Relaxed structures: Fm-3m CeO2(111) on Fm-3m MgSe(100)

6 cells of CeO2(111) on 5 of MgSe(100), with [10-1] along [011]; the film is strained by +0.5% and −3.3% in the plane and +1.8% along its normal. The learned potential PET-MAD placed the film on the substrate, for up to three pairs of terminations. DFT then relaxed up to 6 Å on each side of the interface, with the rest of the substrate held and the rest of the film rigid, and the same atoms of each slab alone.

The interface (36 Ce, 35 Mg, 72 O and 35 Se atoms), relaxed in r2SCAN+rVV10:
178
Lattice="3.8544 0 0 0 19.2722 0 0 0 50.4" pbc="T T F"
Se 1.933 1.92 7.024
Se 1.933 5.774 7.024
Se 1.933 9.629 7.024
Se 1.933 13.483 7.024
Se 1.933 17.338 7.024
Mg 0.005 3.851 7.237
Mg 0.005 7.705 7.237
Mg 0.005 11.559 7.237
Mg 0.005 15.414 7.237
Mg 0.005 19.268 7.237
Mg 1.928 1.928 9.761
Mg 1.928 5.783 9.761
Mg 1.928 9.637 9.761
Mg 1.928 13.492 9.761
Mg 1.928 17.346 9.761
Se 3.853 3.852 9.868
Se 3.853 7.706 9.868
Se 3.853 11.561 9.868
Se 3.853 15.415 9.868
Se 3.853 19.269 9.868
Mg 0 0 12.555
Se 1.927 1.927 12.555
Mg 0 3.854 12.555
Se 1.927 5.782 12.555
Mg 0 7.709 12.555
Se 1.927 9.636 12.555
Mg 0 11.563 12.555
Se 1.927 13.491 12.555
Mg 0 15.418 12.555
Se 1.927 17.345 12.555
Se 0 0 15.281
Mg 1.927 1.927 15.281
Se 0 3.854 15.281
Mg 1.927 5.782 15.281
Se 0 7.709 15.281
Mg 1.927 9.636 15.281
Se 0 11.563 15.281
Mg 1.927 13.491 15.281
Se 0 15.418 15.281
Mg 1.927 17.345 15.281
Mg 0 0 18.006
Se 1.927 1.927 18.006
Mg 0 3.854 18.006
Se 1.927 5.782 18.006
Mg 0 7.709 18.006
Se 1.927 9.636 18.006
Mg 0 11.563 18.006
Se 1.927 13.491 18.006
Mg 0 15.418 18.006
Se 1.927 17.345 18.006
Se 3.839 0.001 20.667
Mg 1.95 5.806 20.727
Se 0.023 7.721 20.729
Mg 1.912 9.625 20.703
Se 3.819 11.536 20.734
Mg 1.921 13.456 20.742
Mg 1.9 1.983 20.774
Se 3.848 3.888 20.768
Se 0.02 15.378 20.8
Mg 1.945 17.293 20.785
Mg 0.021 0.005 23.232
Se 2.055 5.881 23.449
Se 1.882 9.613 23.441
Se 1.806 1.935 23.485
Mg 3.777 7.779 23.517
Mg 0.076 11.46 23.502
Se 1.848 13.35 23.467
Se 2.01 17.363 23.495
Mg 0.166 4.03 23.59
Mg 3.583 15.231 23.622
O 0.584 4.52 25.603
O 3.263 7.999 25.598
O 0.608 11.395 25.605
O 3.196 14.807 25.695
O 2.962 1.592 26.167
O 0.916 17.808 26.183
Ce 0.968 9.205 26.529
Ce 2.965 5.907 26.576
Ce 2.891 12.502 26.562
Ce 1.044 15.709 26.748
Ce 0.954 2.665 26.768
Ce 2.887 18.807 26.886
O 1.084 6.939 27.311
O 2.802 10.243 27.305
O 1.034 13.468 27.384
O 2.786 3.892 27.542
O 2.914 16.628 27.632
O 0.991 0.606 27.691
O 0.93 9.194 28.907
O 2.96 6.06 29.01
O 2.932 12.403 28.953
O 0.93 2.815 29.11
O 0.987 15.577 29.109
O 2.903 18.818 29.18
Ce 0.994 7.073 29.801
Ce 2.89 10.27 29.779
Ce 0.99 13.466 29.845
Ce 0.968 0.651 29.943
Ce 2.888 3.884 29.865
Ce 2.909 16.674 29.933
O 2.894 8.179 30.616
O 0.98 11.319 30.606
O 2.887 1.739 30.703
O 0.988 4.975 30.652
O 2.911 14.495 30.677
O 0.977 17.738 30.72
O 0.976 0.679 32.25
O 2.903 3.891 32.25
O 0.976 7.103 32.25
O 2.903 10.315 32.25
O 0.976 13.527 32.25
O 2.903 16.739 32.25
Ce 2.902 1.743 33.053
Ce 0.975 4.955 33.053
Ce 2.902 8.167 33.053
Ce 0.975 11.379 33.053
Ce 2.902 14.591 33.053
Ce 0.975 17.803 33.053
O 0.975 2.808 33.856
O 2.902 6.02 33.856
O 0.975 9.232 33.856
O 2.902 12.444 33.856
O 0.975 15.656 33.856
O 2.902 18.868 33.856
O 2.903 1.75 35.439
O 0.976 4.962 35.439
O 2.903 8.174 35.439
O 0.976 11.386 35.439
O 2.903 14.598 35.439
O 0.976 17.81 35.439
Ce 0.975 2.814 36.242
Ce 2.902 6.026 36.242
Ce 0.975 9.238 36.242
Ce 2.902 12.45 36.242
Ce 0.975 15.662 36.242
Ce 2.902 18.874 36.242
O 0.975 0.666 37.044
O 2.902 3.878 37.044
O 0.975 7.09 37.044
O 2.902 10.302 37.044
O 0.975 13.514 37.044
O 2.902 16.727 37.044
O 0.976 2.846 38.614
O 2.903 6.058 38.614
O 0.976 9.27 38.614
O 2.903 12.482 38.614
O 0.976 15.694 38.614
O 2.903 18.906 38.614
Ce 0.974 0.704 39.411
Ce 2.901 3.916 39.411
Ce 0.974 7.128 39.411
Ce 2.901 10.34 39.411
Ce 0.974 13.552 39.411
Ce 2.901 16.764 39.411
O 2.902 1.775 40.227
O 0.975 4.987 40.227
O 2.902 8.199 40.227
O 0.975 11.411 40.227
O 2.902 14.623 40.227
O 0.975 17.835 40.227
O 0.976 0.743 41.776
O 2.903 3.954 41.776
O 0.976 7.167 41.776
O 2.903 10.379 41.776
O 0.976 13.591 41.776
O 2.903 16.803 41.776
Ce 2.902 1.804 42.59
Ce 0.975 5.016 42.59
Ce 2.902 8.228 42.59
Ce 0.975 11.44 42.59
Ce 2.902 14.652 42.59
Ce 0.975 17.864 42.59
O 0.974 2.913 43.379
O 2.901 6.125 43.379
O 0.974 9.337 43.379
O 2.901 12.549 43.379
O 0.974 15.761 43.379
O 2.901 18.973 43.379

The strained slab of Fm-3m CeO2(111) alone (36 Ce and 72 O atoms), relaxed in r2SCAN+rVV10:
108
Lattice="3.8544 0 0 0 19.2722 0 0 0 30.72" pbc="T T F"
O 2.897 1.627 6.625
O 0.97 4.839 6.625
O 2.897 8.051 6.625
O 0.97 11.263 6.625
O 2.897 14.475 6.625
O 0.97 17.687 6.625
Ce 0.97 2.735 7.419
Ce 2.897 5.947 7.419
Ce 0.97 9.159 7.419
Ce 2.897 12.371 7.419
Ce 0.97 15.583 7.419
Ce 2.897 18.795 7.419
O 0.97 0.585 8.226
O 2.897 3.797 8.226
O 0.97 7.009 8.226
O 2.897 10.221 8.226
O 0.97 13.433 8.226
O 2.897 16.645 8.226
O 0.969 2.768 9.768
O 2.897 5.98 9.768
O 0.969 9.192 9.768
O 2.897 12.404 9.768
O 0.969 15.616 9.768
O 2.897 18.828 9.768
Ce 0.969 0.626 10.579
Ce 2.897 3.838 10.579
Ce 0.969 7.05 10.579
Ce 2.897 10.262 10.579
Ce 0.969 13.474 10.579
Ce 2.897 16.686 10.579
O 2.897 1.697 11.384
O 0.969 4.909 11.384
O 2.897 8.121 11.384
O 0.969 11.333 11.384
O 2.897 14.545 11.384
O 0.969 17.757 11.384
O 0.97 0.666 12.963
O 2.897 3.878 12.963
O 0.97 7.09 12.963
O 2.897 10.302 12.963
O 0.97 13.514 12.963
O 2.897 16.726 12.963
Ce 2.896 1.73 13.766
Ce 0.969 4.942 13.766
Ce 2.896 8.154 13.766
Ce 0.969 11.366 13.766
Ce 2.896 14.578 13.766
Ce 0.969 17.79 13.766
O 0.969 2.795 14.568
O 2.896 6.007 14.568
O 0.969 9.219 14.568
O 2.896 12.431 14.568
O 0.969 15.643 14.568
O 2.896 18.855 14.568
O 2.897 1.737 16.151
O 0.97 4.949 16.151
O 2.897 8.161 16.151
O 0.97 11.373 16.151
O 2.897 14.585 16.151
O 0.97 17.797 16.151
Ce 0.969 2.801 16.954
Ce 2.896 6.013 16.954
Ce 0.969 9.225 16.954
Ce 2.896 12.437 16.954
Ce 0.969 15.649 16.954
Ce 2.896 18.861 16.954
O 0.969 0.653 17.756
O 2.896 3.865 17.756
O 0.969 7.077 17.756
O 2.896 10.289 17.756
O 0.969 13.502 17.756
O 2.896 16.713 17.756
O 0.969 2.833 19.326
O 2.897 6.045 19.326
O 0.969 9.257 19.326
O 2.897 12.469 19.326
O 0.969 15.681 19.326
O 2.897 18.893 19.326
Ce 0.968 0.691 20.124
Ce 2.895 3.903 20.124
Ce 0.968 7.115 20.124
Ce 2.895 10.327 20.124
Ce 0.968 13.539 20.124
Ce 2.895 16.751 20.124
O 2.896 1.762 20.939
O 0.969 4.974 20.939
O 2.896 8.186 20.939
O 0.969 11.398 20.939
O 2.896 14.61 20.939
O 0.969 17.822 20.939
O 0.969 0.73 22.488
O 2.897 3.941 22.488
O 0.969 7.154 22.488
O 2.897 10.366 22.488
O 0.969 13.578 22.488
O 2.897 16.79 22.488
Ce 2.896 1.791 23.302
Ce 0.969 5.003 23.302
Ce 2.896 8.215 23.302
Ce 0.969 11.427 23.302
Ce 2.896 14.639 23.302
Ce 0.969 17.851 23.302
O 0.968 2.9 24.092
O 2.895 6.112 24.092
O 0.968 9.324 24.092
O 2.895 12.536 24.092
O 0.968 15.748 24.092
O 2.895 18.96 24.092
